Relaxed structures from a DFT study of the etch step (*Si)2(*SiH)Si(OH) + HF(g) → (*Si)2SiF(OH) + *SiH2 (HF breaking the Si-Si dimer bond) on Si(100)-(2×1), with one OH and one H on each dimer, and every OH on the same side of the row

They can include metastable forms and reference structures, such as a clean host or a free molecule. Learned potentials proposed many of the starting structures, and made any amorphous part.

A slab (FH25O4Si56), relaxed in r2SCAN+rVV10 with the first 32 atoms held:
86
Lattice="10.8715 0 0 0 10.8715 0 0 0 25" pbc="T T F"
H 0.806 0.806 6.005
H 6.239 0.804 6
H 1.912 1.912 6.005
H 7.35 1.914 6
H 3.524 3.524 6.005
H 8.957 3.522 6
H 4.63 4.63 6.005
H 10.068 4.632 6
H 0.804 6.239 6
H 6.242 6.242 6.005
H 7.348 7.348 6.005
H 1.914 7.35 6
H 3.522 8.957 6
H 8.959 8.959 6.005
H 4.632 10.068 6
H 10.066 10.066 6.005
Si 0 0 6.928
Si 5.436 0 6.928
Si 2.718 2.718 6.928
Si 8.154 2.718 6.928
Si 0 5.436 6.928
Si 5.436 5.436 6.928
Si 2.718 8.154 6.928
Si 8.154 8.154 6.928
Si 4.077 1.359 8.287
Si 9.513 1.359 8.287
Si 1.359 4.077 8.287
Si 6.795 4.077 8.287
Si 4.077 6.795 8.287
Si 9.513 6.795 8.287
Si 1.359 9.513 8.287
Si 6.795 9.513 8.287
Si 8.13 0.022 9.643
Si 5.454 2.696 9.645
Si 10.848 2.742 9.642
Si 8.172 5.421 9.645
Si 2.695 5.457 9.643
Si 0.021 8.129 9.642
Si 5.414 8.176 9.645
Si 2.747 10.848 9.641
Si 1.364 1.359 10.911
Si 4.074 4.078 10.926
Si 6.795 6.803 10.931
Si 9.507 9.505 10.917
Si 6.791 1.356 11.079
Si 9.51 4.082 11.075
Si 1.36 6.793 11.079
Si 4.082 9.513 11.084
Si 2.719 2.708 12.244
Si 5.445 5.427 12.245
Si 0.021 10.85 12.214
Si 8.154 8.16 12.26
Si 8.153 2.719 12.466
Si 10.868 5.438 12.476
Si 2.726 8.145 12.474
Si 5.446 10.865 12.489
Si 9.59 1.27 13.669
Si 4.01 1.423 13.729
Si 1.408 3.991 13.729
Si 6.736 4.146 13.735
Si 4.167 6.731 13.727
Si 9.442 6.863 13.733
Si 1.295 9.572 13.718
Si 6.87 9.447 13.765
Si 2.22 0.491 14.934
Si 0.481 2.171 14.929
Si 4.945 3.209 14.945
Si 3.236 4.905 14.894
Si 10.37 8.662 14.937
Si 7.656 5.935 14.956
Si 5.95 7.656 14.994
Si 8.672 10.398 14.961
H 2.572 0.13 16.34
H 8.041 5.553 16.347
H 10.763 8.286 16.332
H 5.278 2.865 16.359
O 8.263 0.034 16.481
O 10.752 2.471 16.459
O 2.848 5.262 16.522
O 5.55 8.143 16.51
H 2.143 5.907 16.643
H 8.823 0.729 16.844
H 0.503 2.787 17.119
H 5.355 7.427 17.139
H 4.076 5.604 17.412
F 4.888 5.862 17.864

A slab (FH25O4Si56), relaxed in r2SCAN+rVV10 with the first 32 atoms held:
86
Lattice="10.8715 0 0 0 10.8715 0 0 0 25" pbc="T T F"
H 0.806 0.806 6.005
H 6.239 0.804 6
H 1.912 1.912 6.005
H 7.35 1.914 6
H 3.524 3.524 6.005
H 8.957 3.522 6
H 4.63 4.63 6.005
H 10.068 4.632 6
H 0.804 6.239 6
H 6.242 6.242 6.005
H 7.348 7.348 6.005
H 1.914 7.35 6
H 3.522 8.957 6
H 8.959 8.959 6.005
H 4.632 10.068 6
H 10.066 10.066 6.005
Si 0 0 6.928
Si 5.436 0 6.928
Si 2.718 2.718 6.928
Si 8.154 2.718 6.928
Si 0 5.436 6.928
Si 5.436 5.436 6.928
Si 2.718 8.154 6.928
Si 8.154 8.154 6.928
Si 4.077 1.359 8.287
Si 9.513 1.359 8.287
Si 1.359 4.077 8.287
Si 6.795 4.077 8.287
Si 4.077 6.795 8.287
Si 9.513 6.795 8.287
Si 1.359 9.513 8.287
Si 6.795 9.513 8.287
Si 8.131 0.024 9.643
Si 5.459 2.703 9.643
Si 10.848 2.74 9.644
Si 8.172 5.409 9.643
Si 2.696 5.459 9.644
Si 0.027 8.134 9.642
Si 5.412 8.175 9.643
Si 2.734 10.847 9.644
Si 1.351 1.353 10.924
Si 4.08 4.084 10.925
Si 6.784 6.784 10.921
Si 9.521 9.52 10.917
Si 6.799 1.367 11.077
Si 9.509 4.073 11.08
Si 1.364 6.799 11.081
Si 4.071 9.508 11.078
Si 2.736 2.696 12.225
Si 8.181 8.126 12.21
Si 10.867 0 12.263
Si 5.43 5.437 12.267
Si 5.433 0.006 12.457
Si 8.157 2.715 12.491
Si 0.007 5.431 12.465
Si 2.723 8.15 12.493
Si 6.882 9.436 13.649
Si 4.016 1.423 13.73
Si 1.439 3.99 13.682
Si 6.724 4.142 13.739
Si 9.457 6.856 13.723
Si 1.294 9.583 13.736
Si 9.576 1.289 13.767
Si 4.13 6.716 13.776
Si 2.219 0.508 14.945
Si 7.662 5.937 14.938
Si 5.975 7.668 14.895
Si 10.373 8.65 14.941
Si 8.631 10.33 14.935
Si 0.514 2.233 14.954
Si 4.933 3.216 14.952
Si 3.182 4.894 14.975
H 2.591 0.142 16.344
H 5.304 2.832 16.347
H 10.725 8.281 16.345
H 8.014 5.602 16.35
O 0.061 2.692 16.484
O 2.57 5.187 16.479
O 5.58 8.2 16.458
O 7.987 10.601 16.454
H 6.147 8.899 16.809
H 0.619 3.364 16.892
H 8.516 0.246 17.069
H 3.162 5.656 17.095
H 4.877 7.236 17.412
F 4.42 6.549 17.919

A slab (FH25O4Si56), relaxed in r2SCAN+rVV10 with the first 32 atoms held:
86
Lattice="10.8715 0 0 0 10.8715 0 0 0 25" pbc="T T F"
H 0.806 0.806 6.005
H 6.239 0.804 6
H 1.912 1.912 6.005
H 7.35 1.914 6
H 3.524 3.524 6.005
H 8.957 3.522 6
H 4.63 4.63 6.005
H 10.068 4.632 6
H 0.804 6.239 6
H 6.242 6.242 6.005
H 7.348 7.348 6.005
H 1.914 7.35 6
H 3.522 8.957 6
H 8.959 8.959 6.005
H 4.632 10.068 6
H 10.066 10.066 6.005
Si 0 0 6.928
Si 5.436 0 6.928
Si 2.718 2.718 6.928
Si 8.154 2.718 6.928
Si 0 5.436 6.928
Si 5.436 5.436 6.928
Si 2.718 8.154 6.928
Si 8.154 8.154 6.928
Si 4.077 1.359 8.287
Si 9.513 1.359 8.287
Si 1.359 4.077 8.287
Si 6.795 4.077 8.287
Si 4.077 6.795 8.287
Si 9.513 6.795 8.287
Si 1.359 9.513 8.287
Si 6.795 9.513 8.287
Si 8.13 0.025 9.641
Si 5.456 2.701 9.648
Si 10.869 2.732 9.644
Si 8.159 5.418 9.639
Si 2.694 5.461 9.646
Si 0.026 8.132 9.642
Si 5.419 8.157 9.643
Si 2.731 10.863 9.643
Si 4.074 4.084 10.932
Si 9.518 9.516 10.913
Si 1.383 1.379 10.965
Si 9.514 4.078 11.033
Si 6.77 6.764 10.958
Si 4.07 9.505 11.038
Si 6.796 1.363 11.077
Si 1.361 6.796 11.084
Si 8.163 8.138 12.218
Si 0.007 10.868 12.247
Si 2.761 2.746 12.305
Si 5.405 5.399 12.315
Si 8.183 2.735 12.444
Si 10.845 5.426 12.443
Si 5.419 10.847 12.431
Si 2.73 8.172 12.463
Si 9.567 1.285 13.72
Si 4.042 1.39 13.74
Si 1.371 4.007 13.724
Si 6.771 4.125 13.743
Si 9.442 6.862 13.713
Si 6.862 9.434 13.669
Si 1.294 9.578 13.727
Si 4.148 6.774 13.759
Si 2.225 0.49 14.942
Si 7.661 5.948 14.948
Si 10.357 8.667 14.914
Si 8.635 10.342 14.912
Si 0.488 2.18 14.952
Si 5.621 2.544 15.047
Si 2.644 5.491 15.023
Si 5.963 7.687 14.969
H 6.651 1.516 15.375
O 1.688 6.611 15.754
F 3.351 4.646 16.197
H 5.112 3.055 16.341
H 8.052 5.593 16.346
H 0.921 6.32 16.253
H 10.633 8.36 16.349
H 2.567 0.13 16.352
O 10.838 2.518 16.503
O 5.548 8.178 16.495
O 8.119 10.614 16.476
H 6.115 8.86 16.872
H 8.642 0.36 16.996
H 0.656 2.721 17.142

A slab (FH25O4Si56), relaxed in r2SCAN+rVV10 with the first 32 atoms held:
86
Lattice="10.8715 0 0 0 10.8715 0 0 0 25" pbc="T T F"
H 0.806 0.806 6.005
H 6.239 0.804 6
H 1.912 1.912 6.005
H 7.35 1.914 6
H 3.524 3.524 6.005
H 8.957 3.522 6
H 4.63 4.63 6.005
H 10.068 4.632 6
H 0.804 6.239 6
H 6.242 6.242 6.005
H 7.348 7.348 6.005
H 1.914 7.35 6
H 3.522 8.957 6
H 8.959 8.959 6.005
H 4.632 10.068 6
H 10.066 10.066 6.005
Si 0 0 6.928
Si 5.436 0 6.928
Si 2.718 2.718 6.928
Si 8.154 2.718 6.928
Si 0 5.436 6.928
Si 5.436 5.436 6.928
Si 2.718 8.154 6.928
Si 8.154 8.154 6.928
Si 4.077 1.359 8.287
Si 9.513 1.359 8.287
Si 1.359 4.077 8.287
Si 6.795 4.077 8.287
Si 4.077 6.795 8.287
Si 9.513 6.795 8.287
Si 1.359 9.513 8.287
Si 6.795 9.513 8.287
Si 8.127 0.027 9.642
Si -0.001 2.731 9.642
Si 5.455 2.701 9.649
Si 8.158 5.419 9.642
Si 2.694 5.46 9.647
Si 0.024 8.132 9.639
Si 5.422 8.154 9.643
Si 2.734 10.863 9.643
Si 4.073 4.084 10.935
Si 9.513 9.513 10.909
Si 1.389 1.383 10.963
Si 9.514 4.074 11.032
Si 6.764 6.761 10.966
Si 4.079 9.507 11.036
Si 6.793 1.365 11.081
Si 1.359 6.797 11.08
Si 0.004 0 12.23
Si 8.159 8.14 12.221
Si 2.762 2.748 12.312
Si 5.394 5.399 12.329
Si 8.179 2.739 12.446
Si 10.845 5.424 12.439
Si 5.42 10.847 12.44
Si 2.733 8.175 12.451
Si 9.575 1.285 13.709
Si 1.373 4.019 13.725
Si 9.436 6.85 13.706
Si 6.867 9.435 13.684
Si 1.304 9.594 13.704
Si 4.04 1.39 13.752
Si 6.767 4.125 13.755
Si 4.127 6.781 13.768
Si 2.213 0.502 14.95
Si 10.363 8.665 14.877
Si 8.646 10.354 14.921
Si 0.476 2.2 14.951
Si 5.672 2.49 15.043
Si 7.656 5.951 14.957
Si 5.952 7.685 14.972
Si 2.687 5.437 15.064
H 6.723 1.443 15.197
H 1.265 7.021 15.935
F 3.565 4.489 16.016
O 1.785 6.244 16.163
H 10.729 8.308 16.289
H 2.552 0.116 16.352
H 5.282 2.878 16.416
H 8.051 5.601 16.354
O 10.78 2.536 16.48
O 5.514 8.166 16.494
O 8.177 10.626 16.494
H 6.092 8.814 16.911
H 8.675 0.418 16.982
H 0.461 3.086 17.042

A slab (FH25O4Si56), relaxed in r2SCAN+rVV10 with the first 32 atoms held:
86
Lattice="10.8715 0 0 0 10.8715 0 0 0 25" pbc="T T F"
H 0.806 0.806 6.006
H 6.239 0.804 6
H 1.912 1.912 6.006
H 7.35 1.914 6
H 3.524 3.524 6.006
H 8.957 3.522 6
H 4.63 4.63 6.006
H 10.068 4.632 6
H 0.804 6.239 6
H 6.242 6.242 6.006
H 7.348 7.348 6.006
H 1.914 7.35 6
H 3.522 8.957 6
H 8.959 8.959 6.006
H 4.632 10.068 6
H 10.066 10.066 6.006
Si 0 0 6.928
Si 5.436 0 6.928
Si 2.718 2.718 6.928
Si 8.154 2.718 6.928
Si 0 5.436 6.928
Si 5.436 5.436 6.928
Si 2.718 8.154 6.928
Si 8.154 8.154 6.928
Si 4.077 1.359 8.287
Si 9.513 1.359 8.287
Si 1.359 4.077 8.287
Si 6.795 4.077 8.287
Si 4.077 6.795 8.287
Si 9.513 6.795 8.287
Si 1.359 9.513 8.287
Si 6.795 9.513 8.287
Si 8.129 0.025 9.644
Si 5.455 2.698 9.647
Si 10.87 2.733 9.644
Si 8.161 5.42 9.64
Si 2.693 5.461 9.646
Si 0.022 8.132 9.641
Si 5.422 8.156 9.644
Si 2.734 10.865 9.642
Si 4.072 4.081 10.929
Si 9.511 9.511 10.916
Si 1.386 1.381 10.964
Si 9.516 4.08 11.035
Si 6.775 6.767 10.961
Si 4.076 9.509 11.036
Si 6.793 1.364 11.08
Si 1.356 6.797 11.082
Si 8.161 8.14 12.237
Si 0.008 10.866 12.235
Si 2.759 2.748 12.311
Si 5.41 5.391 12.306
Si 8.18 2.739 12.442
Si 10.841 5.431 12.45
Si 2.728 8.177 12.448
Si 5.421 10.846 12.44
Si 9.572 1.282 13.7
Si 4.039 1.39 13.745
Si 1.365 4.012 13.729
Si 6.769 4.125 13.75
Si 4.143 6.772 13.727
Si 9.441 6.859 13.73
Si 6.865 9.442 13.696
Si 1.294 9.581 13.718
Si 2.215 0.496 14.943
Si 10.366 8.661 14.919
Si 8.657 10.353 14.921
Si 0.472 2.186 14.95
Si 5.645 2.516 15.045
Si 2.675 5.467 15.014
Si 7.652 5.95 14.959
Si 5.942 7.677 14.958
H 6.685 1.476 15.289
O 1.608 6.402 15.846
F 3.504 4.628 16.109
H 2.558 0.122 16.35
H 1.953 7.151 16.342
H 10.679 8.367 16.349
H 5.19 2.966 16.38
H 8.028 5.596 16.361
O 10.772 2.509 16.482
O 5.438 8.131 16.474
O 8.19 10.667 16.491
H 6.006 8.759 16.93
H 8.698 0.47 16.952
H 0.473 3.018 17.062
